Relaxed structures from a DFT study of an N dangling bond (backed by two Si) near the interface of Si3N4 on the polar faces of Al0.25Ga0.75N

They can include metastable forms and reference structures, such as a clean host or a free molecule. Learned potentials proposed many of the starting structures, and made any amorphous part.

A reaction's end (Al20Ga55H20N146Si50, net moment 1 μB), relaxed in r2SCAN:
291
Lattice="11.4786 0 0 -0.4415 11.4701 0 -0.3003 -0.2072 23.7841" pbc="T T T"
H 7.257 10.325 0.017
N 10.195 1.204 0.477
N 0.033 6.645 0.521
N 9.168 4.41 0.684
N 6.988 1.984 0.781
N 3.832 2.718 0.834
N 0.745 3.524 0.847
N 6.085 5.029 0.764
N 2.121 8.904 0.834
N 10.56 9.688 0.815
N 4.302 11.082 0.775
N 1.634 0.421 0.946
N 3.096 5.809 0.94
N 8.298 7.374 0.917
N 5.239 8.045 0.905
N 7.463 10.426 1.001
Ga 8.74 2.498 1.244
Ga 10.136 7.865 1.323
Al 9.246 10.971 1.306
Ga 6.533 0.282 1.423
Ga 3.357 0.897 1.436
Al 0.401 1.681 1.358
Ga 5.687 3.192 1.397
Ga 10.948 4.882 1.394
Ga 7.829 5.576 1.444
Al 4.758 6.273 1.445
Ga 1.782 7.053 1.361
Al 0.835 10.193 1.41
Ga 2.577 4.101 1.454
Ga 6.982 8.637 1.539
Ga 3.897 9.333 1.491
N 9.224 10.94 3.226
N 0.354 1.757 3.272
N 8.787 2.517 3.252
N 10.961 4.851 3.307
N 10.099 7.846 3.285
N 0.858 10.079 3.32
N 6.524 0.21 3.369
N 3.488 0.958 3.382
N 5.659 3.324 3.355
N 2.573 4.06 3.401
N 7.821 5.55 3.366
N 4.821 6.332 3.367
N 1.731 7.116 3.362
N 6.944 8.616 3.447
N 3.893 9.323 3.416
Ga 1.681 0.448 3.917
Ga 10.094 1.243 3.94
Ga 6.994 2.017 3.93
Ga 9.199 4.29 3.948
Al 3.037 5.833 3.919
Ga 10.543 9.652 3.925
Ga 3.9 2.757 3.986
Ga 0.801 3.522 3.962
Al 6.083 5.06 3.971
Ga -0.036 6.614 3.986
Ga 8.329 7.346 3.972
Al 5.212 8.081 4.01
Al 2.133 8.858 3.991
Ga 7.453 10.437 3.965
Ga 4.341 11.146 4.031
N 2.995 5.847 5.846
N 1.691 0.462 5.89
N 10.094 1.229 5.892
N 6.985 1.96 5.901
N 3.893 2.753 5.928
N 0.772 3.547 5.917
N 9.25 4.303 5.898
N 6.103 5.045 5.856
N -0.033 6.561 5.938
N 8.333 7.362 5.909
N 5.189 8.132 5.89
N 2.161 8.854 5.894
N 10.533 9.654 5.877
N 7.42 10.458 5.918
N 4.367 11.131 5.983
Al 6.545 0.215 6.529
Ga 8.759 2.501 6.511
Ga 5.667 3.261 6.532
Ga 2.567 4.054 6.52
Al 10.98 4.805 6.519
Ga 7.871 5.56 6.495
Ga 4.771 6.322 6.516
Al 1.718 7.098 6.49
Ga 10.111 7.876 6.529
Ga 6.974 8.645 6.502
Al 3.89 9.367 6.522
Ga 0.829 10.147 6.547
Ga 9.209 10.918 6.54
Ga 3.451 0.966 6.561
Ga 0.383 1.74 6.555
N 6.535 0.217 8.433
N 10.99 4.792 8.416
N 7.825 5.555 8.43
N 1.725 7.097 8.379
N 6.943 8.627 8.446
N 3.921 9.33 8.412
N 3.421 1.003 8.524
N 0.416 1.701 8.527
N 8.756 2.504 8.453
N 5.63 3.286 8.49
N 2.61 4.008 8.482
N 4.826 6.317 8.475
N 10.105 7.912 8.471
N 0.845 10.193 8.52
N 9.21 10.915 8.492
Ga 9.198 4.314 9.027
Al 6.105 5.034 9.05
Ga -0.04 6.604 9.025
Ga 8.313 7.361 9.013
Al 5.221 8.092 9.029
Ga 10.086 1.237 9.107
Ga 6.979 1.999 9.091
Al 3.897 2.758 9.101
Ga 0.84 3.518 9.131
Ga 3.019 5.816 9.089
Ga 2.152 8.859 9.112
Ga 7.426 10.409 9.083
Ga 4.308 11.135 9.064
Al 1.717 0.455 9.168
Ga 10.558 9.694 9.188
N 6.127 5.003 10.944
N -0.018 6.644 10.948
N 8.342 7.382 10.922
N 5.211 8.088 10.916
N 3.902 2.765 11
N 9.192 4.314 10.95
N 2.964 5.843 11.036
N 7.429 10.412 11.044
N 4.261 11.05 11.004
N 1.686 0.455 11.093
N 10.067 1.296 11.052
N 7.038 1.981 11.062
N 0.817 3.496 11.131
N 2.179 8.807 11.08
N 10.557 9.756 11.207
Ga 10.966 4.868 11.524
Ga 6.463 0.168 11.589
Al 8.785 2.58 11.576
Ga 5.668 3.23 11.63
Ga 7.859 5.622 11.582
Ga 4.782 6.274 11.557
Ga 10.096 7.902 11.601
Ga 6.983 8.597 11.565
Al 3.928 9.269 11.607
Ga 3.475 0.97 11.71
Al 0.35 1.707 11.652
Al 1.669 7.072 11.676
Ga 2.603 4.058 11.78
Ga 9.13 11.026 11.754
Ga 0.942 10.118 11.868
H 0.225 1.504 13.229
H 3.723 1.126 13.289
N 6.09 0.006 13.421
N 8.941 2.945 13.382
N 10.79 5.202 13.449
N 8.073 5.773 13.499
N 5.005 6.113 13.455
N 1.392 7.152 13.548
N 9.99 7.821 13.495
N 6.981 8.285 13.454
N 4.057 8.695 13.556
N 5.574 3.143 13.725
N 2.954 4.272 13.652
N 9.02 -0.005 13.799
N 1.57 9.833 13.815
H 6.548 3.391 13.942
H -0.019 4.536 13.867
Si 9.145 4.566 13.931
Si 8.396 7.417 14.012
Si 5.489 7.621 14.045
H 4.259 9.63 13.95
Si -0.217 6.842 14.112
Si 4.555 4.657 14.21
H 0.441 2.645 14.285
Si 2.381 8.345 14.315
Si 5.6 1.342 14.447
H 9.317 10.969 14.352
Si 6.954 11.182 14.482
Si 8.835 1.72 14.561
N 0.548 3.386 14.992
N 7.257 1.384 15.141
Si 2.171 3.893 15.112
Si 0.889 10.603 15.11
N 1.517 0.806 15.376
N 10.664 10.639 15.541
N 9.197 4.316 15.598
N 3.366 2.738 15.71
N 8.469 7.853 15.725
N 4.655 0.465 15.772
N 10.09 1.831 15.765
N 5.691 7.657 15.757
N 6.592 10.18 15.789
N 4.707 4.837 15.943
N -0.391 6.785 15.863
Si 10.613 3.451 16.017
N 2.807 8.05 16.005
Si -0.108 0.802 16.139
Si 3.015 1.178 16.146
H 9.041 5.111 16.203
N 1.949 5.249 16.233
Si 7.039 8.592 16.297
Si 4.371 7.932 16.747
N 1.284 10.026 16.748
Si 4.534 3.348 16.841
Si 9.813 7.583 16.763
Si 5.272 10.868 16.779
H 6.422 2.075 16.929
Si 3.438 5.399 17.048
Si 0.495 5.736 16.985
Si -0.365 10.196 17.163
Si 2.512 9.176 17.449
N 4.248 9.58 17.384
N 11.068 4.197 17.46
N 5.693 2.371 17.584
H 6.823 6.064 17.706
N 2.583 1.359 17.793
N 10.313 8.908 17.818
N -0.149 0.315 17.863
N 6.857 0.127 18.035
N 9.417 6.442 17.97
N 4.052 6.705 17.951
N 7.09 8.776 18.009
N 3.487 4.014 18.057
H 2.033 0.621 18.206
N 0.615 6.715 18.415
H 8.758 2.111 18.456
Si 7.944 5.993 18.656
Si 7.38 10.367 18.739
Si 2.667 2.741 18.798
Si 10.055 3.866 18.898
Si 5.911 1.28 19.013
N 9.63 2.189 18.975
N 8.352 4.423 19.193
Si 10.602 6.477 19.244
N 2.101 8.856 19.175
Si 10.364 0.676 19.284
N 8.987 10.658 19.373
Si 10.143 9.295 19.524
Si 6.516 8.139 19.572
Si 4.284 6.288 19.675
Si 1.59 7.274 19.745
N 4.978 -0.067 19.813
N 1.312 3.043 19.842
N 10.919 4.937 19.936
N 3.824 2.3 19.967
N 5.434 4.91 20.019
N 7.544 6.895 20.099
N 4.911 7.925 20.123
N 6.4 2.475 20.236
N 2.578 5.894 20.15
N 9.986 7.746 20.231
N 6.645 9.764 20.177
Si 7.113 4.037 20.294
N 2.143 0.318 20.377
Si 1.705 10.05 20.449
Si 1.118 4.679 20.492
N -0.026 9.913 20.452
Si 3.773 0.743 20.65
Si 4.895 3.375 20.609
Si 4.785 9.738 20.659
Si 1.13 1.603 20.913
N 10.986 0.951 21
H -0.382 10.729 20.962
N 0.612 7.243 21.247
Si 8.71 7.377 21.345
N 3.139 9.864 21.535
Si 7.266 10.101 21.774
N 8.368 0.289 22.016
N 7.342 4.317 22.035
N 0.767 4.835 22.208
N 9.524 6.019 22.221
N 8.219 8.757 22.176
H 7.563 0.835 22.348
N 4.074 0.943 22.33
N 4.5 3.652 22.264
N 5.534 10.148 22.265
Si 9.807 1.261 22.376
N 1.665 2.299 22.405
N 10.104 3.039 22.387
H 5.471 6.144 22.392
Si -0.201 6.247 22.471
Si 8.946 4.395 22.696
Si 5.759 4.753 22.795
Si 4.049 10.827 22.81
Si 3.421 2.413 22.898
Si 0.368 3.35 22.91
H 1.894 8.697 23.596
H 10.224 9.454 23.574
H 7.936 7.322 23.69
H 4.969 7.898 23.668

A reaction's end (Al20Ga55H22N146Si50, net moment 1 μB), relaxed in HSE06:
293
Lattice="11.4786 0 0 -0.4415 11.4701 0 -0.3003 -0.2072 23.7841" pbc="T T T"
H 7.298 10.323 0.018
N 10.203 1.203 0.477
N 0.033 6.647 0.517
N 9.172 4.411 0.68
N 6.993 1.983 0.801
N 3.836 2.718 0.831
N 0.75 3.527 0.844
N 6.088 5.029 0.761
N 4.305 11.075 0.765
N 8.303 7.376 0.919
N 5.243 8.045 0.916
N 2.125 8.905 0.868
N 10.558 9.687 0.856
N 1.64 0.43 1.019
N 3.097 5.81 0.961
N 7.471 10.424 1.006
Ga 8.745 2.499 1.245
Ga 10.138 7.863 1.34
Al 9.249 10.975 1.329
Ga 6.538 0.276 1.421
Ga 3.377 0.901 1.448
Al 0.4 1.691 1.376
Ga 5.69 3.195 1.398
Ga 10.951 4.883 1.39
Ga 7.83 5.577 1.441
Ga 1.782 7.053 1.373
Ga 2.58 4.097 1.458
Al 4.761 6.271 1.453
Ga 6.987 8.635 1.546
Ga 3.904 9.333 1.504
Al 0.835 10.19 1.452
N 9.224 10.943 3.244
N 0.351 1.765 3.287
N 8.791 2.519 3.254
N 10.962 4.853 3.304
N 10.1 7.843 3.299
N 6.526 0.207 3.37
N 3.5 0.959 3.392
N 5.662 3.325 3.356
N 2.575 4.057 3.405
N 7.824 5.55 3.364
N 4.825 6.331 3.373
N 1.73 7.114 3.371
N 3.898 9.324 3.427
N 0.859 10.077 3.35
N 6.948 8.616 3.453
Ga 1.687 0.453 3.916
Ga 10.093 1.246 3.95
Ga 6.997 2.015 3.927
Ga 9.202 4.29 3.948
Al 3.04 5.832 3.919
Ga 10.542 9.649 3.939
Ga 3.905 2.76 3.992
Ga 0.801 3.529 3.967
Al 6.088 5.058 3.974
Ga -0.035 6.611 3.995
Ga 8.329 7.343 3.979
Al 5.216 8.08 4.016
Al 2.139 8.854 4.003
Ga 7.451 10.437 3.972
Ga 4.347 11.145 4.041
N 2.998 5.844 5.847
N 1.694 0.463 5.892
N 10.095 1.228 5.899
N 6.987 1.958 5.899
N 3.895 2.752 5.932
N 0.774 3.547 5.921
N 9.251 4.301 5.899
N 6.107 5.043 5.859
N -0.033 6.559 5.944
N 8.334 7.361 5.914
N 5.192 8.129 5.894
N 2.165 8.851 5.902
N 10.533 9.652 5.887
N 7.421 10.455 5.923
N 4.369 11.129 5.989
Al 6.547 0.214 6.533
Ga 8.76 2.5 6.512
Ga 5.668 3.259 6.532
Ga 2.569 4.053 6.521
Al 10.982 4.803 6.524
Ga 7.872 5.558 6.496
Ga 4.773 6.32 6.514
Al 1.722 7.093 6.491
Ga 10.112 7.874 6.535
Ga 6.975 8.644 6.505
Al 3.895 9.364 6.525
Ga 0.831 10.148 6.546
Ga 9.209 10.917 6.546
Ga 3.452 0.965 6.563
Ga 0.385 1.739 6.556
N 6.537 0.215 8.436
N 10.991 4.789 8.418
N 7.826 5.552 8.431
N 1.726 7.093 8.38
N 6.945 8.625 8.448
N 3.923 9.327 8.414
N 3.423 0.999 8.524
N 0.417 1.699 8.526
N 8.756 2.501 8.453
N 5.631 3.283 8.489
N 2.611 4.007 8.481
N 4.826 6.314 8.473
N 10.105 7.909 8.475
N 0.846 10.189 8.519
N 9.21 10.913 8.495
Ga 9.197 4.309 9.025
Al 6.106 5.031 9.049
Ga -0.039 6.601 9.023
Ga 8.312 7.358 9.014
Al 5.223 8.087 9.028
Ga 10.087 1.234 9.105
Ga 6.98 1.997 9.09
Al 3.897 2.756 9.1
Ga 0.843 3.514 9.128
Ga 3.021 5.813 9.088
Ga 2.154 8.855 9.107
Ga 7.426 10.407 9.085
Ga 4.31 11.132 9.062
Al 1.717 0.452 9.164
Ga 10.559 9.692 9.189
N 9.194 4.31 10.948
N 6.126 4.997 10.942
N -0.02 6.639 10.946
N 8.341 7.378 10.922
N 5.211 8.081 10.915
N 10.067 1.292 11.047
N 3.902 2.762 10.999
N 2.964 5.839 11.034
N 7.429 10.408 11.047
N 4.264 11.044 11.002
N 1.686 0.449 11.087
N 7.036 1.977 11.059
N 0.819 3.494 11.123
N 2.177 8.803 11.073
N 10.556 9.752 11.207
Ga 10.967 4.862 11.519
Ga 6.463 0.164 11.589
Al 0.352 1.705 11.641
Al 8.785 2.576 11.569
Ga 5.668 3.226 11.626
Ga 7.859 5.616 11.576
Ga 4.781 6.268 11.555
Ga 10.095 7.897 11.599
Ga 6.982 8.592 11.563
Al 3.926 9.261 11.597
Ga 3.475 0.963 11.701
Al 1.667 7.069 11.671
Ga 2.604 4.054 11.776
Ga 9.13 11.025 11.751
Ga 0.942 10.114 11.861
H 0.234 1.502 13.219
H 3.71 1.119 13.284
N 6.093 0.02 13.422
N 8.94 2.941 13.374
N 10.793 5.193 13.444
N 6.977 8.271 13.449
N 8.074 5.761 13.49
N 5.008 6.099 13.452
N 1.386 7.153 13.542
N 9.984 7.807 13.49
N 4.055 8.683 13.548
N 5.572 3.136 13.729
N 2.951 4.272 13.651
N 9.019 0.001 13.799
N 1.573 9.829 13.806
H 6.542 3.389 13.943
H -0.02 4.529 13.867
Si 9.15 4.56 13.92
H 4.26 9.616 13.94
Si 8.39 7.401 14.004
Si 5.486 7.609 14.037
Si -0.222 6.833 14.103
Si 4.55 4.648 14.211
H 0.451 2.645 14.294
Si 2.38 8.344 14.306
H 9.316 10.98 14.352
Si 5.609 1.351 14.451
Si 6.955 11.192 14.482
Si 8.84 1.722 14.557
N 0.554 3.386 14.997
N 7.263 1.388 15.144
Si 2.175 3.9 15.115
Si 0.898 10.604 15.101
N 1.528 0.805 15.372
N 10.674 10.648 15.522
N 9.2 4.309 15.587
N 3.369 2.745 15.706
N 5.689 7.654 15.748
N 8.459 7.837 15.714
N 4.661 0.479 15.768
N 10.1 1.834 15.751
N 6.593 10.181 15.782
N 4.699 4.838 15.942
N -0.398 6.771 15.851
Si 10.615 3.452 16.011
N 2.809 8.048 15.997
Si -0.098 0.805 16.124
Si 3.021 1.185 16.143
H 9.036 5.099 16.192
N 1.945 5.249 16.238
Si 7.035 8.589 16.283
Si 9.806 7.569 16.743
Si 4.373 7.934 16.739
N 1.282 10.023 16.736
Si 4.53 3.351 16.84
Si 5.274 10.873 16.769
H 6.411 2.066 16.922
Si 3.435 5.401 17.047
Si 0.484 5.734 16.98
Si -0.367 10.198 17.144
Si 2.515 9.171 17.426
N 4.246 9.583 17.361
N 11.062 4.203 17.455
N 5.686 2.369 17.578
H 6.823 6.068 17.71
N -0.15 0.317 17.841
N 2.579 1.371 17.785
N 10.295 8.903 17.772
N 4.051 6.708 17.944
N 6.843 0.131 18.025
N 9.421 6.439 17.966
N 7.083 8.779 17.997
N 3.493 4.019 18.06
H 2.02 0.636 18.191
N 0.61 6.723 18.404
H 8.759 2.121 18.474
Si 7.949 5.996 18.657
Si 7.369 10.372 18.721
Si 2.676 2.742 18.799
Si 10.059 3.874 18.894
Si 5.899 1.289 19.005
N 9.644 2.195 18.967
N 8.357 4.428 19.197
Si 10.604 6.484 19.24
N 2.128 8.846 19.151
Si 10.37 0.675 19.267
N 8.98 10.662 19.34
Si 10.126 9.291 19.464
Si 6.519 8.14 19.56
Si 4.284 6.294 19.666
Si 1.592 7.277 19.724
N 4.986 -0.062 19.806
N 1.325 3.053 19.846
N 10.927 4.945 19.93
N 3.837 2.292 19.96
N 5.434 4.916 20.027
N 2.574 5.902 20.143
N 7.549 6.9 20.093
N 4.916 7.928 20.111
N 6.402 2.486 20.225
N 9.995 7.76 20.224
N 6.647 9.765 20.164
Si 7.111 4.049 20.292
N -0.013 9.942 20.294
N 2.148 0.327 20.363
Si 1.717 10.059 20.396
Si 1.124 4.691 20.487
Si 3.778 0.735 20.649
Si 4.9 3.374 20.607
Si 4.792 9.745 20.643
H -0.376 10.726 20.843
Si 1.135 1.609 20.904
N 10.992 0.948 20.991
N 0.599 7.251 21.232
Si 8.714 7.385 21.333
N 3.151 9.882 21.497
Si 7.271 10.1 21.762
N 8.38 0.282 22.015
N 7.343 4.32 22.032
N 0.768 4.837 22.203
N 9.525 6.021 22.212
N 8.218 8.757 22.17
N 5.539 10.15 22.249
H 7.572 0.835 22.317
N 4.07 0.939 22.329
N 4.503 3.645 22.261
Si 9.817 1.257 22.373
N 1.664 2.293 22.405
N 10.108 3.036 22.389
H 5.462 6.141 22.391
Si -0.207 6.242 22.465
H 0.504 10.028 22.547
Si 8.949 4.396 22.692
Si 5.759 4.75 22.789
Si 4.056 10.824 22.796
Si 3.423 2.41 22.895
Si 0.368 3.35 22.905
H 0.697 10.643 22.941
H 1.884 8.71 23.633
H 10.228 9.462 23.618
H 7.951 7.329 23.694
H 4.972 7.892 23.681

A reaction's end (Al20Ga55H22N146Si50, net moment 1 μB), relaxed in HSE06:
293
Lattice="11.4786 0 0 -0.4415 11.4701 0 -0.3003 -0.2072 23.7841" pbc="T T T"
H 7.255 10.387 0.027
N 0.032 6.625 0.523
N 10.089 1.238 0.721
N 9.161 4.405 0.685
N 6.958 1.982 0.823
N 3.809 2.714 0.814
N 0.749 3.506 0.826
N 6.076 5.023 0.764
N 4.285 11.075 0.762
N 8.292 7.357 0.922
N 5.218 8.038 0.912
N 2.091 8.906 0.863
N 10.529 9.702 0.857
N 1.604 0.419 0.996
N 3.084 5.802 0.964
N 7.452 10.41 1.016
Ga 8.712 2.478 1.309
Ga 10.145 7.845 1.339
Ga 6.513 0.28 1.446
Ga 3.334 0.9 1.437
Al 0.346 1.671 1.387
Ga 5.656 3.187 1.404
Ga 10.944 4.843 1.389
Ga 1.776 7.047 1.379
Al 9.214 11.01 1.409
Ga 2.555 4.087 1.452
Ga 7.822 5.547 1.465
Al 4.747 6.261 1.457
Ga 6.96 8.624 1.542
Ga 3.877 9.332 1.498
Al 0.821 10.199 1.475
N 0.344 1.759 3.312
N 8.75 2.528 3.319
N 10.948 4.841 3.307
N 10.089 7.838 3.289
N 9.2 10.917 3.303
N 6.508 0.201 3.389
N 3.481 0.956 3.386
N 5.637 3.323 3.364
N 2.559 4.053 3.403
N 7.809 5.545 3.381
N 4.812 6.327 3.376
N 1.718 7.111 3.374
N 6.932 8.607 3.448
N 3.882 9.32 3.423
N 0.845 10.073 3.365
Ga 1.672 0.454 3.931
Al 3.027 5.824 3.919
Ga 10.075 1.248 3.958
Ga 6.97 2.016 3.953
Ga 3.883 2.756 3.994
Ga 0.79 3.521 3.976
Ga 9.188 4.289 3.974
Al 6.071 5.053 3.983
Ga -0.047 6.599 3.993
Ga 8.315 7.339 3.981
Al 5.2 8.075 4.016
Al 2.127 8.849 4.009
Ga 10.531 9.64 3.959
Ga 7.427 10.426 3.996
Ga 4.325 11.143 4.043
N 2.989 5.84 5.848
N 1.685 0.459 5.904
N 10.085 1.226 5.913
N 6.968 1.955 5.921
N 3.881 2.749 5.936
N 0.765 3.546 5.931
N 9.244 4.305 5.92
N 6.096 5.041 5.866
N -0.042 6.557 5.942
N 8.326 7.361 5.915
N 5.183 8.127 5.894
N 2.157 8.848 5.907
N 10.527 9.644 5.903
N 7.405 10.45 5.94
N 4.355 11.127 5.992
Al 6.532 0.21 6.543
Ga 8.749 2.498 6.518
Ga 5.653 3.258 6.54
Ga 2.558 4.051 6.526
Al 10.975 4.802 6.532
Ga 7.862 5.559 6.502
Ga 4.762 6.318 6.516
Al 1.713 7.09 6.491
Ga 10.104 7.868 6.541
Ga 6.965 8.639 6.512
Al 3.886 9.362 6.527
Ga 9.199 10.915 6.549
Ga 3.442 0.963 6.571
Ga 0.375 1.737 6.562
Ga 0.825 10.145 6.555
N 6.529 0.213 8.444
N 10.988 4.79 8.425
N 7.821 5.554 8.436
N 1.721 7.091 8.379
N 3.919 9.326 8.415
N 3.419 0.999 8.531
N 0.413 1.699 8.533
N 8.751 2.502 8.459
N 5.624 3.284 8.495
N 2.607 4.006 8.485
N 4.821 6.314 8.474
N 10.101 7.907 8.48
N 6.942 8.622 8.453
N 0.843 10.189 8.526
N 9.206 10.912 8.499
Ga 9.194 4.311 9.025
Al 6.102 5.032 9.05
Ga -0.042 6.601 9.026
Ga 8.309 7.357 9.018
Al 5.219 8.088 9.028
Ga 10.083 1.235 9.106
Ga 6.974 1.998 9.089
Al 3.892 2.757 9.104
Ga 0.84 3.514 9.131
Ga 3.018 5.813 9.087
Ga 2.151 8.853 9.105
Ga 7.422 10.406 9.084
Ga 4.304 11.131 9.067
Al 1.713 0.453 9.169
Ga 10.555 9.692 9.189
N 9.195 4.316 10.947
N 6.129 5 10.941
N -0.016 6.641 10.948
N 8.344 7.38 10.925
N 5.214 8.085 10.914
N 10.068 1.296 11.048
N 3.902 2.763 11.001
N 2.967 5.841 11.032
N 7.431 10.41 11.044
N 4.264 11.045 11.006
N 1.688 0.453 11.094
N 7.036 1.979 11.056
N 0.821 3.498 11.127
N 2.181 8.801 11.068
N 10.559 9.754 11.206
Ga 10.968 4.865 11.519
Ga 4.784 6.273 11.548
Ga 6.466 0.166 11.585
Al 0.351 1.71 11.643
Al 8.784 2.581 11.563
Ga 5.67 3.228 11.62
Ga 7.861 5.619 11.579
Ga 10.1 7.9 11.597
Ga 6.986 8.596 11.559
Al 3.928 9.262 11.596
Ga 3.478 0.966 11.704
Al 1.672 7.069 11.668
Ga 9.132 11.027 11.747
Ga 2.607 4.059 11.775
Ga 0.948 10.113 11.852
H 0.226 1.524 13.221
H 3.734 1.129 13.287
N 6.105 0.022 13.418
N 8.935 2.954 13.366
N 10.801 5.198 13.447
N 5.025 6.107 13.441
N 6.988 8.282 13.447
N 8.082 5.771 13.493
N 1.398 7.15 13.541
N 9.996 7.811 13.488
N 4.07 8.682 13.546
N 2.968 4.287 13.646
N 5.588 3.141 13.719
N 9.027 0.006 13.788
N 1.609 9.825 13.783
H 6.561 3.392 13.924
H -0.01 4.536 13.866
Si 9.156 4.566 13.92
H 4.27 9.616 13.935
Si 8.401 7.411 13.998
Si 5.499 7.615 14.031
Si -0.209 6.839 14.102
Si 4.57 4.656 14.198
H 0.477 2.669 14.285
Si 2.397 8.338 14.299
H 9.333 10.987 14.333
Si 5.623 1.357 14.439
Si 8.851 1.73 14.54
Si 6.967 11.197 14.476
N 0.582 3.398 15
N 7.277 1.393 15.136
Si 2.2 3.917 15.114
Si 0.937 10.607 15.069
N 1.566 0.81 15.326
N 10.708 10.651 15.455
N 9.216 4.315 15.588
N 10.128 1.847 15.71
N 3.401 2.76 15.691
N 5.698 7.664 15.742
N 8.471 7.858 15.705
N 4.678 0.486 15.757
N 6.602 10.19 15.781
N 4.732 4.854 15.925
N -0.374 6.795 15.854
Si 10.638 3.465 16.006
N 2.82 8.048 15.995
Si -0.068 0.813 16.054
Si 3.047 1.197 16.114
H 9.065 5.114 16.188
N 1.973 5.264 16.244
Si 7.042 8.599 16.274
Si 9.819 7.59 16.73
Si 4.383 7.946 16.735
N 1.297 10.029 16.712
Si 4.573 3.363 16.817
Si 5.28 10.881 16.765
H 6.446 2.06 16.91
Si 3.472 5.411 17.036
Si 0.515 5.762 16.986
Si -0.359 10.211 17.085
N 11.085 4.242 17.441
Si 2.516 9.174 17.426
N 4.248 9.591 17.361
N 5.724 2.379 17.56
H 6.81 6.078 17.696
N -0.134 0.328 17.761
N 2.596 1.382 17.75
N 10.317 8.931 17.754
N 9.41 6.451 17.936
N 4.078 6.718 17.942
N 6.84 0.133 18.024
N 3.548 4.029 18.041
N 7.084 8.783 17.992
H 2.029 0.655 18.156
H 8.745 2.197 18.316
N 0.623 6.761 18.422
Si 7.939 6.011 18.637
Si 7.386 10.384 18.706
N 9.624 2.243 18.819
Si 2.728 2.751 18.759
Si 10.066 3.913 18.865
Si 5.899 1.305 19.002
Si 10.377 0.745 19.154
N 8.369 4.465 19.206
Si 10.594 6.522 19.206
N 2.12 8.861 19.169
N 8.996 10.707 19.291
Si 10.129 9.336 19.449
Si 6.504 8.152 19.541
Si 4.286 6.286 19.659
N 5.007 -0.081 19.809
N 1.388 3.079 19.792
Si 1.619 7.281 19.773
N 3.905 2.27 19.9
N 10.949 4.984 19.911
N 5.442 4.92 20.026
N 2.582 5.885 20.119
N 7.498 6.889 20.094
N 9.914 7.801 20.144
N 4.908 7.946 20.109
N 6.43 2.493 20.223
N 6.688 9.759 20.167
N 2.176 0.332 20.311
Si 7.127 4.059 20.296
N -0.023 9.918 20.428
Si 1.723 10.082 20.402
Si 1.154 4.672 20.459
Si 3.798 0.732 20.631
Si 4.92 3.373 20.601
Si 4.771 9.742 20.64
N 11.025 1.023 20.759
Si 1.146 1.624 20.817
H -0.364 10.797 20.848
Si 8.729 7.303 21.25
H 0.16 8.226 21.345
N 0.7 7.362 21.386
N 3.14 9.888 21.513
Si 7.219 10.201 21.743
N 7.35 4.332 22.035
N 8.438 0.259 22.07
N 8.193 8.757 22.13
N 4.501 3.642 22.248
N 0.775 4.812 22.172
N 9.545 6.031 22.2
N 5.529 10.168 22.241
N 4.074 0.949 22.31
N 1.674 2.291 22.341
H 7.678 0.867 22.393
Si 10.002 1.153 22.414
N 10.118 3.007 22.394
H 5.463 6.135 22.394
Si -0.151 6.226 22.485
Si 8.96 4.356 22.698
Si 5.758 4.742 22.792
Si 4.036 10.839 22.799
Si 3.402 2.411 22.875
Si 0.358 3.311 22.878
H 8.724 8.882 22.981
H 1.851 8.701 23.627
H 10.366 9.615 23.635
H 7.902 7.153 23.695
H 4.937 7.874 23.677
